Relaxed structures from a DFT study of CH2NCH2 adsorbed on N/Ti-terminated TiN(100)

They can include metastable forms and reference structures, such as a clean host or a free molecule. Learned potentials proposed many of the starting structures, and made any amorphous part.

A slab (C2H4N49Ti48), relaxed in rev-vdW-DF2 with the first 48 atoms held:
103
Lattice="10.7848 0 0 -4.148 9.9552 0 0 0 22.5" pbc="T T F"
N 0.01 0 6
Ti 2.084 0.415 6
N 4.158 0.83 6
Ti 6.232 1.244 6
N 8.306 1.659 6
Ti -0.405 2.074 6
N 1.669 2.489 6
Ti 3.743 2.904 6
N 5.817 3.318 6
Ti 7.891 3.733 6
N -0.82 4.148 6
Ti 1.254 4.563 6
N 3.328 4.978 6
Ti 5.402 5.392 6
N 7.476 5.807 6
Ti -1.234 6.222 6
N 0.84 6.637 6
Ti 2.914 7.052 6
N 4.988 7.466 6
Ti 7.062 7.881 6
N -1.649 8.296 6
Ti 0.425 8.711 6
N 2.499 9.126 6
Ti 4.573 9.54 6
Ti 0.01 0 8.115
N 2.084 0.415 8.115
Ti 4.158 0.83 8.115
N 6.232 1.244 8.115
Ti 8.306 1.659 8.115
N -0.405 2.074 8.115
Ti 1.669 2.489 8.115
N 3.743 2.904 8.115
Ti 5.817 3.318 8.115
N 7.891 3.733 8.115
Ti -0.82 4.148 8.115
N 1.254 4.563 8.115
Ti 3.328 4.978 8.115
N 5.402 5.392 8.115
Ti 7.476 5.807 8.115
N -1.234 6.222 8.115
Ti 0.84 6.637 8.115
N 2.914 7.052 8.115
Ti 4.988 7.466 8.115
N 7.062 7.881 8.115
Ti -1.649 8.296 8.115
N 0.425 8.711 8.115
Ti 2.499 9.126 8.115
N 4.573 9.54 8.115
Ti 2.062 0.389 10.222
N 4.157 0.83 10.245
Ti 6.246 1.252 10.219
N 8.312 1.656 10.247
Ti -0.405 2.041 10.227
N 1.669 2.488 10.241
Ti 3.75 2.912 10.221
N 5.82 3.318 10.241
Ti 7.89 3.72 10.222
N -0.82 4.147 10.246
Ti 1.255 4.576 10.222
N 3.326 4.979 10.241
Ti 5.397 5.384 10.223
N 7.476 5.81 10.244
Ti -1.233 6.251 10.23
N 0.834 6.64 10.245
Ti 2.899 7.045 10.218
N 4.986 7.467 10.244
Ti 7.076 7.913 10.221
Ti 0.399 8.7 10.232
N 2.499 9.126 10.244
Ti 4.6 9.552 10.228
N -1.653 8.298 10.256
N -4.137 9.953 10.261
Ti 4.167 0.836 12.231
Ti 8.313 1.654 12.246
Ti 1.672 2.494 12.225
Ti 5.82 3.319 12.238
Ti -0.82 4.147 12.232
Ti 3.326 4.979 12.237
Ti 7.475 5.807 12.232
Ti 0.832 6.641 12.243
Ti 4.978 7.46 12.231
Ti 2.497 9.125 12.232
N 2.109 0.443 12.309
N 7.03 7.85 12.285
N 6.236 1.244 12.385
N -0.397 2.077 12.395
N 3.744 2.906 12.387
N 7.895 3.732 12.387
N 1.251 4.564 12.386
N 5.4 5.392 12.388
N -1.24 6.219 12.388
N 2.909 7.052 12.384
Ti -1.656 8.321 12.356
N 0.429 8.72 12.396
N 4.568 9.531 12.395
Ti -4.133 9.936 12.405
N -2.449 8.541 14.49
C -3.411 9.581 14.594
H 1.235 0.601 14.695
H -1.82 6.663 15.065
C -2.505 7.496 15.247
H 6.646 9.415 15.408
H 7.559 7.425 16.074

A slab (C2H4N49Ti48), relaxed in rev-vdW-DF2 with the first 48 atoms held:
103
Lattice="10.7848 0 0 -4.148 9.9552 0 0 0 22.5" pbc="T T F"
N 0.01 0 6
Ti 2.084 0.415 6
N 4.158 0.83 6
Ti 6.232 1.244 6
N 8.306 1.659 6
Ti -0.405 2.074 6
N 1.669 2.489 6
Ti 3.743 2.904 6
N 5.817 3.318 6
Ti 7.891 3.733 6
N -0.82 4.148 6
Ti 1.254 4.563 6
N 3.328 4.978 6
Ti 5.402 5.392 6
N 7.476 5.807 6
Ti -1.234 6.222 6
N 0.84 6.637 6
Ti 2.914 7.052 6
N 4.988 7.466 6
Ti 7.062 7.881 6
N -1.649 8.296 6
Ti 0.425 8.711 6
N 2.499 9.126 6
Ti 4.573 9.54 6
Ti 0.01 0 8.115
N 2.084 0.415 8.115
Ti 4.158 0.83 8.115
N 6.232 1.244 8.115
Ti 8.306 1.659 8.115
N -0.405 2.074 8.115
Ti 1.669 2.489 8.115
N 3.743 2.904 8.115
Ti 5.817 3.318 8.115
N 7.891 3.733 8.115
Ti -0.82 4.148 8.115
N 1.254 4.563 8.115
Ti 3.328 4.978 8.115
N 5.402 5.392 8.115
Ti 7.476 5.807 8.115
N -1.234 6.222 8.115
Ti 0.84 6.637 8.115
N 2.914 7.052 8.115
Ti 4.988 7.466 8.115
N 7.062 7.881 8.115
Ti -1.649 8.296 8.115
N 0.425 8.711 8.115
Ti 2.499 9.126 8.115
N 4.573 9.54 8.115
Ti 2.084 0.387 10.232
N 4.158 0.829 10.245
Ti 6.237 1.254 10.221
N 8.308 1.658 10.241
Ti -0.406 2.058 10.219
N 1.669 2.489 10.244
Ti 3.745 2.92 10.219
N 5.816 3.321 10.241
Ti 7.886 3.725 10.223
N -0.819 4.147 10.244
Ti 1.255 4.593 10.228
N 3.323 4.982 10.247
Ti 5.391 5.386 10.222
N 7.479 5.809 10.244
Ti -1.21 6.248 10.222
Ti 2.884 7.039 10.227
N 4.987 7.466 10.246
Ti 7.088 7.893 10.23
Ti 0.41 8.681 10.222
N 2.498 9.125 10.241
Ti 4.585 9.546 10.222
N -4.132 9.951 10.245
N 0.837 6.638 10.261
N -1.646 8.294 10.256
Ti 4.16 0.841 12.231
Ti 8.308 1.657 12.237
Ti 1.669 2.487 12.232
Ti 5.817 3.322 12.238
Ti -0.822 4.137 12.231
Ti 3.321 4.982 12.246
Ti 7.476 5.806 12.232
Ti 4.987 7.466 12.232
Ti 2.503 9.13 12.225
Ti -4.131 9.95 12.243
N -1.251 6.181 12.287
N 0.442 8.745 12.308
N 2.092 0.422 12.396
N 6.234 1.246 12.387
N -0.402 2.07 12.384
N 3.742 2.907 12.385
N 7.892 3.731 12.388
N 1.248 4.556 12.395
N 5.4 5.396 12.387
Ti 0.821 6.634 12.406
N 2.914 7.06 12.394
N 7.061 7.875 12.388
Ti -1.623 8.3 12.357
N 4.576 9.539 12.386
N -1.109 7.662 14.491
C 0.22 7.17 14.595
H 0.932 8.002 14.693
H -3.083 7.529 15.072
C -2.051 7.218 15.254
H 0.344 6.436 15.412
H -1.838 6.532 16.087

A slab (C2H4N49Ti48), relaxed in rev-vdW-DF2 with the first 48 atoms held:
103
Lattice="10.7848 0 0 -4.148 9.9552 0 0 0 22.5" pbc="T T F"
N 0.01 0 6
Ti 2.084 0.415 6
N 4.158 0.83 6
Ti 6.232 1.244 6
N 8.306 1.659 6
Ti -0.405 2.074 6
N 1.669 2.489 6
Ti 3.743 2.904 6
N 5.817 3.318 6
Ti 7.891 3.733 6
N -0.82 4.148 6
Ti 1.254 4.563 6
N 3.328 4.978 6
Ti 5.402 5.392 6
N 7.476 5.807 6
Ti -1.234 6.222 6
N 0.84 6.637 6
Ti 2.914 7.052 6
N 4.988 7.466 6
Ti 7.062 7.881 6
N -1.649 8.296 6
Ti 0.425 8.711 6
N 2.499 9.126 6
Ti 4.573 9.54 6
Ti 0.01 0 8.115
N 2.084 0.415 8.115
Ti 4.158 0.83 8.115
N 6.232 1.244 8.115
Ti 8.306 1.659 8.115
N -0.405 2.074 8.115
Ti 1.669 2.489 8.115
N 3.743 2.904 8.115
Ti 5.817 3.318 8.115
N 7.891 3.733 8.115
Ti -0.82 4.148 8.115
N 1.254 4.563 8.115
Ti 3.328 4.978 8.115
N 5.402 5.392 8.115
Ti 7.476 5.807 8.115
N -1.234 6.222 8.115
Ti 0.84 6.637 8.115
N 2.914 7.052 8.115
Ti 4.988 7.466 8.115
N 7.062 7.881 8.115
Ti -1.649 8.296 8.115
N 0.425 8.711 8.115
Ti 2.499 9.126 8.115
N 4.573 9.54 8.115
Ti 2.079 0.408 10.232
N 4.159 0.831 10.237
Ti 6.233 1.242 10.21
N 8.305 1.66 10.241
Ti -0.401 2.066 10.223
N 1.671 2.491 10.236
Ti 3.74 2.902 10.208
N 5.817 3.319 10.242
Ti 7.892 3.754 10.223
N -0.817 4.146 10.243
Ti 1.251 4.563 10.206
N 3.333 4.978 10.241
N 7.476 5.814 10.242
Ti -1.271 6.22 10.239
N 0.838 6.634 10.242
Ti 2.931 7.059 10.223
N 4.997 7.468 10.238
Ti 7.059 7.871 10.158
N -1.657 8.292 10.243
Ti 0.413 8.709 10.225
N 2.495 9.127 10.241
Ti 4.583 9.526 10.226
N -4.138 9.947 10.24
Ti 5.433 5.409 10.25
Ti 0.003 0.084 12.234
Ti 4.16 0.842 12.229
Ti 8.289 1.667 12.23
Ti 1.683 2.498 12.229
Ti 5.798 3.306 12.231
Ti -0.792 4.138 12.235
Ti 3.328 4.97 12.23
Ti 0.853 6.626 12.231
Ti 4.91 7.459 12.239
Ti -1.574 8.322 12.24
Ti 2.484 9.135 12.234
Ti 7.506 5.691 12.333
N 2.085 0.417 12.403
N 6.229 1.243 12.383
N -0.401 2.075 12.392
N 3.745 2.904 12.379
N 7.895 3.716 12.408
N 1.26 4.56 12.382
N 5.386 5.388 12.375
N -1.211 6.225 12.372
N 2.907 7.052 12.396
N 0.422 8.712 12.391
N 4.573 9.547 12.392
N 7.043 7.934 12.726
C 6.808 7.598 14.133
N 7.361 6.266 14.385
H 5.705 7.553 14.399
H 7.227 8.35 14.842
C 7.646 5.888 15.585
H 8.057 4.889 15.744
H 7.493 6.544 16.453
